Relaxed point defects in Ca6SnO8 (Fm-3m)

Each is one defect in a periodic cell, named by the atoms that it adds and removes. Nearby atoms may have rearranged, and its site needn't be the most stable one. Unless it was free, the lattice is the bulk crystal's, which may come from another functional.

F in place of one O atom (Ca24FO31Sn4, charge +1), relaxed in HSE06:
60
Lattice="0 9.5212 0 -9.5212 0 0 0 0 9.5212" pbc="T T T"
O -9.484 0.002 2.042
O -4.765 4.762 2.092
Ca -2.41 0.002 2.399
Ca -9.519 2.394 2.389
O -7.14 2.368 2.364
Ca -4.756 2.383 2.379
O -2.372 2.376 2.372
Ca -7.133 4.762 2.398
Ca -2.382 4.762 2.384
Ca -9.519 7.131 2.389
Ca -4.756 7.141 2.379
O -2.372 7.149 2.372
O -7.14 7.156 2.364
Ca -7.14 0.002 2.462
O -4.776 0.002 2.661
O -9.514 4.762 2.657
O -6.869 0.002 4.758
Sn -4.753 0.002 4.758
O -2.657 0.002 4.758
O -4.764 2.096 4.758
Ca -7.132 2.402 4.758
Ca -2.382 2.388 4.759
O -9.514 2.661 4.758
Sn -9.519 4.762 4.758
O -7.414 4.762 4.758
O -2.093 4.762 4.758
O -9.514 6.864 4.758
Ca -7.133 7.122 4.759
Ca -2.382 7.136 4.759
O -4.765 7.429 4.758
O -4.775 0.002 6.855
O -9.514 4.762 6.859
Ca -7.139 0.002 7.056
Ca -2.41 0.002 7.118
Ca -9.519 2.393 7.127
Ca -4.756 2.383 7.137
O -2.372 2.376 7.145
Ca -7.133 4.762 7.118
Ca -2.382 4.762 7.133
Ca -9.519 7.131 7.127
Ca -4.756 7.142 7.137
O -2.372 7.149 7.145
O -7.14 2.368 7.153
O -7.14 7.156 7.153
O -4.765 4.762 7.425
O -9.484 0.002 7.475
F -7.269 0.001 9.519
O -2.185 0.001 9.519
Sn -0.153 0.002 9.519
O -9.484 2.047 9.519
Ca -2.41 2.403 9.519
Ca -7.139 2.465 9.519
O -4.776 2.665 9.519
O -6.869 4.762 9.519
Sn -4.753 4.763 9.519
O -2.657 4.762 9.519
O -4.776 6.86 9.519
Ca -7.14 7.059 9.519
Ca -2.41 7.122 9.519
O -9.484 7.478 9.519

F in place of one O atom (Ca24FO31Sn4, charge -1), loosely relaxed in HSE06:
60
Lattice="0 9.5212 0 -9.5212 0 0 0 0 9.5212" pbc="T T T"
F -6.388 0.003 0.007
O -2.019 0 0
O -0.033 2.326 0.002
Ca -7.154 2.395 0.001
Ca -2.344 2.393 0
O -4.759 2.683 0
O -6.856 4.761 0
Sn -4.757 4.762 0
O -2.673 4.761 0
O -4.759 6.84 -0.001
Ca -7.158 7.124 0
Ca -2.342 7.128 -0.001
O -4.772 4.762 2.108
O -0.031 0.002 2.327
Ca -7.156 0.001 2.396
Ca -2.341 0.001 2.394
O -7.145 2.369 2.368
Ca -4.762 2.366 2.366
O -2.399 2.385 2.385
Ca -0.016 2.367 2.366
Ca -7.156 4.761 2.377
Ca -2.378 4.761 2.375
O -2.398 7.138 2.384
O -7.145 7.153 2.368
Ca -4.762 7.157 2.365
Ca -0.016 7.155 2.365
O -4.759 0.001 2.684
O -0.002 4.761 2.679
O -6.856 0 4.76
Sn -4.757 0.001 4.761
O -2.673 0.001 4.761
O -4.773 2.109 4.761
Ca -7.157 2.376 4.761
Ca -2.378 2.376 4.761
O -0.002 2.678 4.761
O -7.413 4.761 4.761
O -2.118 4.761 4.76
Sn -0.009 4.761 4.761
O -0.002 6.844 4.76
Ca -7.157 7.145 4.76
Ca -2.378 7.147 4.761
O -4.772 7.413 4.76
O -4.76 0.001 6.838
O -0.003 4.761 6.843
Ca -7.155 0 7.125
Ca -2.344 0 7.128
O -2.399 2.385 7.137
Ca -7.158 4.761 7.146
Ca -2.378 4.761 7.146
O -2.399 7.137 7.137
O -0.035 0 7.193
O -7.145 2.368 7.154
Ca -4.762 2.367 7.155
Ca -0.017 2.366 7.156
O -7.145 7.154 7.153
Ca -4.762 7.155 7.155
Ca -0.016 7.155 7.155
O -4.773 4.761 7.413
Sn -9.448 0.001 9.52
O -0.032 7.192 9.52

F in place of one O atom (Ca24FO31Sn4, atomic moments summing to 0.7 μB), relaxed in HSE06:
60
Lattice="0 9.5212 0 -9.5212 0 0 0 0 9.5212" pbc="T T T"
F -6.682 0 0
O -4.775 4.763 2.099
O -0.015 0.002 2.179
Ca -7.148 0.001 2.419
Ca -2.391 0.002 2.397
O -7.151 2.369 2.366
Ca -4.768 2.376 2.372
O -2.395 2.381 2.378
Ca -0.015 2.383 2.378
Ca -7.151 4.762 2.386
Ca -2.389 4.762 2.38
Ca -4.768 7.15 2.371
O -2.395 7.144 2.377
Ca -0.015 7.142 2.378
O -7.152 7.154 2.366
O -4.772 0.002 2.674
O -0.006 4.762 2.667
O -6.869 0.002 4.758
Sn -4.765 0.002 4.758
O -2.672 0.002 4.759
O -4.775 2.103 4.758
Ca -7.152 2.389 4.759
Ca -2.389 2.384 4.758
O -0.007 2.67 4.758
O -7.424 4.762 4.759
O -2.116 4.762 4.758
Sn -0.014 4.762 4.758
O -0.006 6.854 4.758
Ca -7.151 7.135 4.758
Ca -2.389 7.14 4.759
O -4.774 7.422 4.758
O -4.772 0.002 6.843
O -0.007 4.762 6.849
Ca -7.147 0.001 7.098
Ca -2.392 0.002 7.12
Ca -4.768 2.376 7.145
O -2.395 2.381 7.14
Ca -0.015 2.382 7.139
Ca -7.152 4.762 7.131
Ca -2.389 4.762 7.136
Ca -4.768 7.149 7.145
O -2.395 7.143 7.14
Ca -0.015 7.143 7.138
O -7.151 2.369 7.152
O -7.151 7.155 7.151
O -0.018 0.001 7.337
O -4.775 4.762 7.418
O -2.128 0.002 9.519
Sn -0.074 0.002 9.518
O -0.018 2.184 9.52
Ca -7.148 2.423 9.519
Ca -2.392 2.4 9.519
O -4.772 2.677 9.519
O -6.869 4.762 9.519
Sn -4.765 4.763 9.519
O -2.672 4.762 9.519
O -4.772 6.847 9.519
Ca -7.149 7.101 9.519
Ca -2.391 7.124 9.519
O -0.015 7.341 9.518

Mo in place of one Sn atom (Ca24MoO32Sn3, atomic moments summing to 1.8 μB), loosely relaxed in r2SCAN:
60
Lattice="0 9.5212 0 -9.5212 0 0 0 0 9.5212" pbc="T T T"
O 0.001 0.001 2.046
O -4.762 4.76 2.101
Ca -7.144 0.001 2.373
Ca -2.376 -0.001 2.37
O -7.145 2.374 2.376
Ca -4.762 2.381 2.371
O -2.38 2.373 2.376
Ca -0.002 2.383 2.352
Ca -7.144 4.76 2.374
Ca -2.38 4.76 2.374
O -7.144 7.148 2.376
Ca -4.761 7.138 2.372
O -2.379 7.147 2.375
Ca -0.002 7.141 2.35
O -4.76 9.52 2.649
O -0.001 4.761 2.655
O -6.873 0 4.758
Sn -4.763 0 4.757
O -4.761 2.1 4.756
Ca -7.149 2.379 4.759
Ca -2.374 2.378 4.759
O -0.001 2.653 4.759
O -7.416 4.76 4.757
O -2.109 4.759 4.757
Sn -0.002 4.76 4.757
O -0.001 6.867 4.756
Ca -7.149 7.142 4.759
Ca -2.374 7.14 4.757
O -4.761 7.42 4.758
O -2.653 9.519 4.756
O -4.764 -0.001 6.865
O 0 4.76 6.859
Ca -7.148 0 7.143
Ca -2.38 0.001 7.141
O -7.145 2.373 7.141
Ca -4.763 2.381 7.142
O -2.381 2.374 7.141
Ca -7.143 4.76 7.139
Ca -2.378 4.76 7.14
O -7.144 7.148 7.141
Ca -4.762 7.139 7.143
O -2.379 7.148 7.14
Ca -0.002 2.381 7.165
Ca 0 7.137 7.164
O -4.76 4.76 7.412
O -0.003 9.52 7.466
O -2.055 0.001 9.515
O -0.001 2.149 9.518
Ca -7.168 2.38 9.519
Ca -2.355 2.381 9.519
O -4.762 2.653 9.517
O -6.866 4.76 9.517
Sn -4.764 4.76 9.517
O -2.66 4.761 9.518
O -4.761 6.868 9.517
Ca -7.169 7.14 9.518
Ca -2.355 7.141 9.519
O -0.001 7.369 9.518
O -7.47 9.52 9.519
Mo -0.002 9.519 9.517

Mo in place of one Sn atom (Ca24MoO32Sn3, charge -2, atomic moments summing to 2.2 μB), loosely relaxed in r2SCAN:
60
Lattice="0 9.5212 0 -9.5212 0 0 0 0 9.5212" pbc="T T T"
O -2.636 4.758 0
Ca -2.356 7.166 -0.001
O -0.004 7.354 0
O -4.761 4.762 2.112
O -0.004 9.519 2.16
Ca -7.168 0 2.352
O -7.139 2.382 2.373
Ca -4.761 2.372 2.37
O -2.384 2.376 2.38
Ca -0.001 2.355 2.352
Ca -7.15 4.76 2.37
Ca -2.375 4.759 2.37
O -7.146 7.138 2.379
Ca -4.762 7.148 2.37
O -2.382 7.139 2.377
Ca -0.004 7.167 2.352
Ca -2.356 9.518 2.352
O -0.004 4.759 2.631
O -4.764 9.518 2.63
O -6.89 0.002 4.755
O -4.763 2.122 4.758
Ca -7.149 2.373 4.756
Ca -2.374 2.372 4.758
O -9.52 2.632 4.756
O -7.4 4.759 4.76
O -2.124 4.762 4.755
Sn -0.002 4.76 4.756
O -0.004 6.888 4.759
Ca -7.15 7.148 4.758
Ca -2.375 7.148 4.758
O -4.761 7.397 4.757
Sn -4.763 9.52 4.756
O -2.635 9.518 4.76
O -4.76 0.003 6.882
O -9.52 4.762 6.882
O -7.141 2.38 7.137
Ca -4.761 2.372 7.145
O -2.378 2.382 7.136
Ca -7.149 4.761 7.144
Ca -2.374 4.76 7.145
O -7.139 7.143 7.135
Ca -4.761 7.148 7.145
O -2.383 7.138 7.141
Ca -7.168 0.002 7.163
Ca -2.356 -0.001 7.163
Ca -9.519 2.354 7.163
Ca 0 7.166 7.163
O -9.52 0.002 7.355
O -4.763 4.758 7.4
O -7.356 0.002 9.516
Mo -0.001 -0.001 9.518
O 0.001 2.167 9.515
Ca -7.168 2.355 9.515
Ca -2.356 2.354 9.518
O -4.76 2.634 9.516
O -6.889 4.762 9.514
Sn -4.763 4.76 9.516
O -4.764 6.886 9.52
Ca -7.168 7.166 9.518
O -2.168 9.518 9.52

Mo in place of one Sn atom (Ca24MoO32Sn3, charge -4), loosely relaxed in r2SCAN:
60
Lattice="0 9.5212 0 -9.5212 0 0 0 0 9.5212" pbc="T T T"
O -9.513 7.13 0
Mo -9.517 9.52 0
O -4.751 4.76 2.12
Ca -2.279 0.003 2.285
Ca -9.514 2.293 2.289
Ca -4.755 2.343 2.34
Ca -7.167 4.758 2.337
Ca -2.334 4.762 2.342
Ca -9.509 7.231 2.286
Ca -4.75 7.176 2.341
Ca -7.218 9.519 2.292
O -7.115 2.398 2.393
O -2.394 2.401 2.399
O -7.111 7.118 2.398
O -2.389 7.124 2.397
O -9.513 9.518 2.389
O -9.511 4.759 2.676
O -4.75 9.519 2.674
O -6.83 0 4.756
Sn -4.747 0 4.757
O -4.746 2.127 4.756
Ca -7.163 2.343 4.753
Ca -2.331 2.345 4.759
O -9.507 2.676 4.755
Sn -9.517 4.759 4.759
O -7.39 4.761 4.755
O -2.122 4.76 4.756
O -9.511 6.842 4.757
Ca -7.166 7.178 4.758
Ca -2.334 7.174 4.758
O -4.749 7.394 4.759
O -2.665 9.52 4.757
O -4.747 0.001 6.841
O -9.509 4.762 6.841
O -9.507 0.001 7.13
O -7.108 2.403 7.113
O -2.387 2.396 7.118
O -7.115 7.124 7.117
O -2.395 7.118 7.117
Ca -7.221 0.003 7.23
Ca -9.508 2.289 7.229
Ca -4.747 2.343 7.175
Ca -7.166 4.764 7.174
Ca -2.33 4.756 7.174
Ca -9.515 7.227 7.225
Ca -4.755 7.179 7.176
Ca -2.281 9.517 7.225
O -4.748 4.761 7.394
O -7.127 0.002 9.518
Ca -7.223 2.29 9.513
Ca -2.282 2.292 9.519
O -9.509 2.388 9.516
O -4.749 2.676 9.517
O -6.83 4.762 9.516
Sn -4.745 4.76 9.517
O -2.663 4.759 9.519
O -4.751 6.844 9.52
Ca -7.218 7.228 9.517
Ca -2.279 7.231 9.516
O -2.385 9.518 9.519

Mo in place of one Sn atom (Ca24MoO32Sn3, charge -1, atomic moments summing to 2.7 μB), loosely relaxed in r2SCAN:
60
Lattice="0 9.5212 0 -9.5212 0 0 0 0 9.5212" pbc="T T T"
Ca -7.168 2.352 0
Ca -2.353 2.353 0
O -4.761 4.76 2.103
O -0.002 0 2.167
Ca -7.17 0 2.349
Ca -2.354 0.002 2.349
Ca -0.004 2.353 2.348
Ca -0.002 7.169 2.349
O -7.144 2.382 2.381
Ca -4.765 2.37 2.366
O -2.386 2.383 2.382
Ca -7.15 4.76 2.366
Ca -2.371 4.762 2.366
O -7.141 7.139 2.381
Ca -4.763 7.149 2.366
O -2.384 7.141 2.381
O 0 4.76 2.657
O -4.762 9.52 2.657
O -6.865 0 4.756
Sn -4.765 0 4.756
O -4.76 2.109 4.755
Ca -7.15 2.37 4.76
Ca -2.37 2.369 4.761
O 0.001 2.659 4.756
O -7.414 4.76 4.756
O -2.112 4.759 4.755
Sn -0.003 4.76 4.756
O -0.001 6.862 4.757
Ca -2.371 7.149 4.759
Ca -7.151 7.15 4.76
O -4.761 7.411 4.756
O -2.663 9.519 4.757
O -4.76 -0.001 6.856
O 0 4.76 6.856
O -7.143 2.38 7.139
Ca -4.765 2.369 7.145
O -2.386 2.383 7.139
Ca -7.15 4.759 7.146
Ca -2.37 4.761 7.145
O -7.14 7.137 7.138
Ca -4.762 7.15 7.146
O -2.383 7.14 7.138
Ca -2.352 0.001 7.164
Ca -0.004 2.352 7.164
Ca -0.001 7.167 7.164
Ca -7.167 9.519 7.164
O 0.001 -0.001 7.347
O -4.76 4.759 7.411
O -7.348 0 9.518
O -2.174 -0.001 9.517
Mo -0.001 -0.001 9.517
O 0 2.173 9.516
O -4.76 2.658 9.516
O -6.866 4.76 9.516
Sn -4.765 4.76 9.517
O -2.662 4.76 9.517
O -4.761 6.862 9.516
Ca -7.168 7.167 9.52
Ca -2.353 7.168 9.52
O -0.001 7.347 9.519

Mo in place of one Sn atom (Ca24MoO32Sn3, charge +1, atomic moments summing to 0.9 μB), loosely relaxed in r2SCAN:
60
Lattice="0 9.5212 0 -9.5212 0 0 0 0 9.5212" pbc="T T T"
O -7.487 -0.001 0
O -2.04 -0.001 -0.001
O -0.003 1.94 -0.001
Ca -7.114 2.372 0
O -4.764 2.645 -0.001
O -2.648 4.76 0
Mo -0.003 9.52 -0.001
O -0.003 -0.001 2.038
O -4.766 4.759 2.094
Ca -7.141 0.001 2.383
O -7.154 2.373 2.368
Ca -4.761 2.381 2.388
O -2.369 2.371 2.367
Ca -0.001 2.373 2.411
Ca -7.145 4.761 2.38
Ca -2.386 4.76 2.38
Ca -9.519 7.146 2.41
O -7.151 7.149 2.366
Ca -4.758 7.136 2.389
O -2.366 7.147 2.366
Ca -2.387 9.52 2.384
O -0.005 4.759 2.649
O -4.764 9.519 2.653
O -6.871 -0.001 4.76
O -2.653 -0.001 4.761
O -4.765 2.103 4.759
Ca -7.135 2.384 4.761
Ca -2.394 2.383 4.759
O -0.004 2.645 4.761
O -7.427 4.76 4.76
O -2.101 4.76 4.76
Sn -0.003 4.759 4.759
O -0.005 6.873 4.759
Ca -7.136 7.136 4.758
Ca -2.396 7.136 4.758
O -4.766 7.415 4.761
Sn -4.762 9.52 4.759
O -4.765 0 6.865
O -0.004 4.76 6.869
Ca -2.388 -0.001 7.137
Ca -4.764 2.384 7.13
Ca -0.002 2.373 7.11
Ca -7.144 4.758 7.139
Ca -2.384 4.76 7.141
Ca -4.76 7.138 7.132
Ca 0 7.147 7.109
Ca -7.141 9.52 7.137
O -7.156 2.37 7.153
O -2.37 2.372 7.151
O -7.153 7.147 7.151
O -2.368 7.148 7.151
O -4.764 4.76 7.424
O -0.004 9.52 7.481
Ca -2.414 2.374 9.52
O -6.877 4.76 9.52
Sn -4.762 4.76 9.519
O -4.765 6.874 9.52
Ca -7.115 7.146 9.519
Ca -2.415 7.146 9.52
O -0.004 7.58 9.52

Mo in place of one Sn atom (Ca48MoO64Sn7, charge +2), relaxed in r2SCAN:
120
Lattice="-9.5212 0 9.5212 0 9.5212 9.5212 -9.5212 9.5212 0" pbc="T T T"
Mo 0 0 0
Ca -2.413 2.414 0
Sn -4.76 4.761 0
Ca -7.108 7.108 0
O -9.521 9.521 1.936
O -4.76 4.761 2.099
Ca -2.413 0 2.413
Ca -4.771 2.386 2.386
O -2.359 2.359 2.359
Ca 0 2.414 2.413
Ca -7.135 4.75 2.386
Ca -2.385 4.771 2.386
Ca -9.521 7.108 2.413
Ca -4.75 7.135 2.386
O -7.162 7.162 2.359
Ca -7.108 9.521 2.414
Sn -4.76 0 4.761
O -4.761 2.099 4.761
Ca -7.135 2.386 4.751
Ca -2.386 2.386 4.771
Sn -9.521 4.761 4.761
O -7.422 4.76 4.761
O -2.099 4.761 4.761
Sn 0 4.761 4.761
O -9.521 6.872 4.751
Ca -11.907 7.136 4.771
Ca -7.135 7.135 4.771
Ca -2.386 7.135 4.751
O -4.76 7.422 4.761
O -12.171 9.521 4.751
O -6.871 9.522 4.751
Sn -4.76 9.521 4.761
Ca -7.135 11.907 4.772
O -9.521 12.171 4.751
O -9.521 4.751 6.872
O -14.292 9.522 6.872
O -4.751 9.521 6.872
O -9.521 14.292 6.872
Ca -7.108 0 7.109
Ca -9.521 2.413 7.108
Ca -4.75 2.386 7.136
Ca -11.907 4.771 7.136
Ca -7.135 4.771 7.136
Ca -2.386 4.75 7.136
Ca -14.271 7.136 7.136
O -11.903 7.14 7.14
Ca -9.521 7.145 7.145
O -7.139 7.14 7.14
Ca -4.771 7.135 7.136
Ca 0 7.108 7.109
Ca -11.898 9.521 7.145
Ca -7.145 9.521 7.146
Ca -2.413 9.521 7.108
O -11.903 11.903 7.14
Ca -9.521 11.898 7.145
O -7.14 11.903 7.14
Ca -4.771 11.907 7.136
Ca -7.135 14.272 7.136
O -7.162 2.359 7.163
O -2.359 7.162 7.163
O -4.76 4.761 7.423
O -9.521 9.521 7.417
O -9.521 1.936 9.521
Ca -7.108 2.414 9.522
O -12.171 4.751 9.522
O -6.871 4.751 9.522
Sn -4.76 4.761 9.522
O -14.292 6.872 9.522
O -4.751 6.872 9.522
Ca -11.897 7.145 9.522
Ca -7.145 7.145 9.522
Ca -2.413 7.108 9.522
O -9.521 7.416 9.521
O -17.106 9.521 9.522
O -11.626 9.522 9.521
Sn -9.521 9.521 9.522
O -7.416 9.521 9.522
O -1.935 9.521 9.521
O -9.521 11.626 9.522
Ca -11.897 11.898 9.522
Ca -7.145 11.898 9.522
O -14.292 12.171 9.521
O -4.75 12.171 9.522
O -12.171 14.292 9.522
O -6.871 14.292 9.522
O -9.521 17.107 9.521
O -9.521 9.521 11.627
O -14.282 14.282 11.62
Ca -7.135 4.771 11.907
O -11.903 7.14 11.903
Ca -9.521 7.145 11.898
O -7.139 7.139 11.903
Ca -4.771 7.136 11.907
Ca -11.897 9.521 11.897
Ca -7.144 9.521 11.898
O -16.683 11.88 11.881
Ca -14.271 11.907 11.907
O -11.903 11.903 11.903
Ca -9.521 11.898 11.898
O -7.139 11.903 11.904
Ca -11.907 14.272 11.907
O -11.88 16.684 11.88
O -9.521 4.751 12.172
O -14.291 9.521 12.172
O -4.75 9.521 12.172
O -9.521 14.292 12.172
O -9.521 6.872 14.292
Ca -7.135 7.136 14.272
O -12.171 9.521 14.292
O -6.871 9.521 14.293
O -14.282 11.62 14.282
Ca -11.907 11.907 14.272
O -9.521 12.171 14.292
O -16.943 14.282 14.282
O -11.62 14.282 14.282
O -14.282 16.944 14.282
O -11.88 11.88 16.684
O -16.683 16.684 16.684
O -14.281 14.282 16.944
O -9.521 9.522 17.107

Mo in place of one Sn atom (Ca24MoO32Sn3, charge +2), relaxed in HSE06:
60
Lattice="0 9.5212 0 -9.5212 0 0 0 0 9.5212" pbc="T T T"
O -0.001 0.001 1.919
O -4.762 4.76 2.086
O -7.161 2.359 2.357
Ca -4.761 2.391 2.388
O -2.361 2.36 2.357
Ca 0 2.415 2.411
Ca -7.13 4.759 2.389
Ca -2.395 4.76 2.389
Ca -4.762 7.128 2.39
Ca -0.002 7.106 2.41
O -7.162 7.16 2.357
O -2.362 7.16 2.357
Ca -7.108 9.52 2.411
Ca -2.415 9.52 2.411
O -4.761 -0.001 2.646
O -0.002 4.761 2.647
O -6.873 0 4.758
Sn -4.763 -0.001 4.756
O -4.762 2.089 4.757
Ca -7.131 2.392 4.756
Ca -2.394 2.391 4.757
O -0.002 2.65 4.758
O -7.433 4.76 4.757
O -2.091 4.76 4.758
Sn -0.002 4.76 4.757
O -0.002 6.871 4.757
Ca -7.131 7.129 4.757
Ca -2.393 7.128 4.757
O -4.762 7.431 4.758
O -2.652 9.52 4.756
O -4.762 0 6.867
O -0.001 4.76 6.867
Ca -2.416 0 7.103
Ca -4.761 2.392 7.126
Ca -0.002 2.413 7.104
Ca -7.131 4.761 7.126
Ca -2.393 4.76 7.127
Ca -4.761 7.128 7.126
Ca 0 7.107 7.104
Ca -7.109 9.52 7.105
O -7.162 2.36 7.157
O -2.362 2.36 7.157
O -7.161 7.16 7.157
O -2.361 7.161 7.157
O -4.762 4.76 7.428
O -0.002 0 7.596
O -7.6 0 9.518
O -1.924 0 9.517
O -0.002 1.921 9.518
Ca -7.109 2.414 9.518
Ca -2.415 2.414 9.518
O -4.762 2.649 9.518
O -6.873 4.76 9.518
Sn -4.762 4.76 9.517
O -2.652 4.76 9.518
O -4.761 6.871 9.518
Ca -7.109 7.108 9.518
Ca -2.416 7.107 9.518
O -0.001 7.597 9.517
Mo -0.002 9.519 9.519

Mo in place of one Sn atom (Ca24MoO32Sn3, charge +1, atomic moments summing to 0.9 μB), relaxed in HSE06:
60
Lattice="0 9.5212 0 -9.5212 0 0 0 0 9.5212" pbc="T T T"
O -7.504 -0.001 -0.001
O -0.003 1.917 0
Ca -7.11 2.373 -0.001
O -4.764 2.652 -0.001
O -6.869 4.759 -0.001
O -2.655 4.76 0
O -4.765 6.867 -0.001
O -2.023 9.52 -0.001
Mo -0.003 9.52 -0.001
O -0.004 -0.001 2.019
O -4.765 4.759 2.09
Ca -7.14 0 2.385
O -7.155 2.372 2.367
Ca -4.762 2.383 2.39
O -2.37 2.372 2.366
Ca -0.002 2.373 2.414
Ca -7.145 4.76 2.38
Ca -2.385 4.759 2.38
O -7.154 7.148 2.366
Ca -4.761 7.136 2.39
O -2.369 7.147 2.366
Ca -0.001 7.146 2.414
Ca -2.389 9.52 2.385
O -0.004 4.76 2.652
O -4.765 9.52 2.657
O -6.864 -0.001 4.76
O -2.659 -0.001 4.76
O -4.764 2.098 4.76
Ca -7.134 2.384 4.76
Ca -2.394 2.384 4.759
O -0.003 2.652 4.76
O -7.431 4.76 4.76
O -2.094 4.76 4.76
Sn -0.002 4.759 4.759
O -0.004 6.867 4.76
Ca -7.135 7.136 4.759
Ca -2.395 7.135 4.759
O -4.765 7.422 4.76
Sn -4.761 9.52 4.759
O -4.764 -0.001 6.861
O -0.003 4.759 6.866
Ca -4.763 2.384 7.13
Ca -0.002 2.373 7.106
Ca -7.144 4.759 7.14
Ca -2.384 4.76 7.141
Ca -4.761 7.136 7.13
Ca -0.001 7.146 7.106
Ca -7.139 9.52 7.135
Ca -2.389 9.52 7.135
O -7.155 2.371 7.153
O -2.37 2.372 7.152
O -7.155 7.147 7.152
O -2.369 7.147 7.152
O -4.764 4.76 7.429
O -0.004 9.52 7.5
Ca -2.418 2.374 9.52
Sn -4.762 4.76 9.52
Ca -7.111 7.146 9.519
Ca -2.418 7.146 9.52
O -0.003 7.602 9.52

Mo in place of one Sn atom (Ca24MoO32Sn3, atomic moments summing to 1.9 μB), loosely relaxed in HSE06:
60
Lattice="0 9.5212 0 -9.5212 0 0 0 0 9.5212" pbc="T T T"
O -2.029 9.52 0
O -0.004 9.519 2.024
O -4.762 4.761 2.099
Ca 0 2.382 2.35
Ca -2.383 0 2.378
O -7.144 2.372 2.373
Ca -4.761 2.382 2.373
O -2.378 2.372 2.373
Ca -7.143 4.76 2.378
Ca -2.381 4.76 2.377
O -7.145 7.147 2.373
Ca -4.763 7.14 2.372
O -2.379 7.148 2.374
Ca -0.001 7.135 2.352
Ca -7.147 9.52 2.372
O -4.765 0 2.652
O -0.002 4.758 2.658
O -6.866 -0.001 4.755
O -2.655 0.001 4.76
O -4.763 2.095 4.758
Ca -7.149 2.38 4.756
Ca -2.377 2.382 4.756
O -0.002 2.658 4.756
O -7.42 4.76 4.759
O -2.102 4.761 4.758
Sn 0 4.76 4.757
O -0.002 6.862 4.758
Ca -7.149 7.139 4.756
Ca -2.377 7.141 4.758
O -4.763 7.424 4.757
Sn -4.76 9.52 4.757
O -4.76 0 6.862
O -0.003 4.761 6.857
Ca -7.142 -0.001 7.138
O -7.143 2.372 7.139
Ca -4.76 2.381 7.143
O -2.377 2.371 7.139
Ca -7.145 4.76 7.139
Ca -2.383 4.76 7.139
O -7.145 7.148 7.139
Ca -4.761 7.14 7.143
O -2.379 7.147 7.14
Ca -2.378 9.519 7.142
Ca 0.001 2.384 7.163
Ca -0.002 7.138 7.164
O -4.764 4.76 7.417
O -9.52 0 7.49
O -7.494 0 9.516
Mo -0.001 0.002 9.518
O -0.002 2.128 9.517
Ca -7.169 2.384 9.516
Ca -2.356 2.382 9.516
O -4.762 2.658 9.519
O -6.859 4.761 9.519
Sn -4.76 4.76 9.518
O -2.661 4.759 9.519
O -4.763 6.862 9.518
Ca -7.169 7.138 9.517
Ca -2.357 7.136 9.516
O -0.002 7.396 9.518

Mo in place of one Sn atom (Ca24MoO32Sn3, charge -1, atomic moments summing to 2.7 μB), relaxed in HSE06:
60
Lattice="0 9.5212 0 -9.5212 0 0 0 0 9.5212" pbc="T T T"
O -4.761 4.76 2.101
O -0.001 -0.001 2.152
Ca -7.171 0 2.346
Ca -2.351 0 2.346
Ca -0.002 2.35 2.346
Ca -0.002 7.17 2.346
O -7.141 2.382 2.38
Ca -4.763 2.37 2.367
O -2.385 2.382 2.38
Ca -7.151 4.76 2.367
Ca -2.371 4.761 2.367
O -7.14 7.138 2.38
Ca -4.763 7.15 2.367
O -2.384 7.139 2.38
O -4.761 -0.001 2.663
O -0.001 4.76 2.663
O -6.858 -0.001 4.757
Sn -4.763 0 4.758
O -2.668 -0.001 4.757
O -4.761 2.104 4.757
Ca -7.151 2.37 4.758
Ca -2.372 2.37 4.758
O -0.001 2.665 4.756
O -7.419 4.76 4.757
O -2.106 4.76 4.757
Sn -0.002 4.76 4.758
O -0.001 6.855 4.757
Ca -7.151 7.15 4.758
Ca -2.372 7.149 4.758
O -4.761 7.417 4.757
O -4.761 -0.001 6.853
O -0.001 4.76 6.853
O -7.141 2.382 7.136
Ca -4.763 2.37 7.146
O -2.385 2.383 7.136
Ca -7.151 4.76 7.146
Ca -2.372 4.761 7.146
O -7.14 7.138 7.136
Ca -4.763 7.15 7.146
O -2.385 7.139 7.136
Ca -7.172 -0.001 7.167
Ca -2.351 0 7.167
Ca -0.003 2.35 7.167
Ca -0.002 7.17 7.167
O -0.001 0 7.362
O -4.761 4.76 7.415
O -7.367 0 9.517
O -2.157 -0.001 9.517
Mo -0.001 0 9.518
O -0.001 2.155 9.517
Ca -7.171 2.35 9.519
Ca -2.351 2.35 9.519
O -4.761 2.665 9.517
O -6.858 4.76 9.517
Sn -4.763 4.76 9.519
O -2.667 4.76 9.517
O -4.761 6.856 9.517
Ca -7.172 7.17 9.518
Ca -2.351 7.17 9.518
O -0.001 7.365 9.518

Mo in place of one Sn atom (Ca24MoO32Sn3, charge -2, atomic moments summing to 2.3 μB), relaxed in HSE06:
60
Lattice="0 9.5212 0 -9.5212 0 0 0 0 9.5212" pbc="T T T"
O -2.647 4.758 -0.001
O -4.764 6.875 -0.001
O -4.761 4.76 2.102
O -0.003 9.519 2.148
Ca -7.169 0 2.351
Ca -2.355 -0.001 2.351
O -7.14 2.382 2.376
Ca -4.762 2.371 2.369
O -2.385 2.379 2.379
Ca -0.002 2.353 2.351
Ca -7.15 4.76 2.369
Ca -2.375 4.762 2.37
O -7.143 7.138 2.379
Ca -4.761 7.147 2.37
O -2.381 7.142 2.377
Ca -0.002 7.166 2.351
O -0.004 4.758 2.639
O -4.764 9.517 2.639
O -6.879 0.002 4.755
Sn -4.762 0 4.757
O -4.763 2.109 4.757
Ca -7.149 2.373 4.759
Ca -2.374 2.371 4.757
O -9.52 2.643 4.755
O -7.414 4.759 4.757
O -2.111 4.76 4.756
Sn -0.002 4.76 4.757
O -0.004 6.877 4.759
Ca -7.15 7.148 4.757
Ca -2.375 7.147 4.757
O -4.761 7.412 4.756
O -2.645 9.518 4.759
O -4.76 0.002 6.875
O -9.519 4.762 6.875
O -7.143 2.38 7.139
Ca -4.763 2.373 7.143
O -2.38 2.382 7.135
Ca -7.149 4.759 7.143
Ca -2.373 4.76 7.145
O -7.14 7.142 7.135
Ca -4.762 7.149 7.145
O -2.385 7.138 7.139
Ca -7.168 0.001 7.164
Ca -2.355 -0.001 7.163
Ca 0 2.353 7.163
Ca -0.002 7.167 7.164
O 0.001 0.001 7.367
O -4.763 4.759 7.412
O -7.37 0.001 9.516
Mo -0.001 -0.001 9.518
O 0 2.151 9.516
Ca -7.168 2.353 9.517
Ca -2.355 2.353 9.518
O -4.76 2.645 9.514
O -6.877 4.762 9.514
Sn -4.762 4.76 9.518
Ca -7.169 7.167 9.518
Ca -2.355 7.167 9.519
O -0.002 7.369 9.52
O -2.153 9.519 9.52
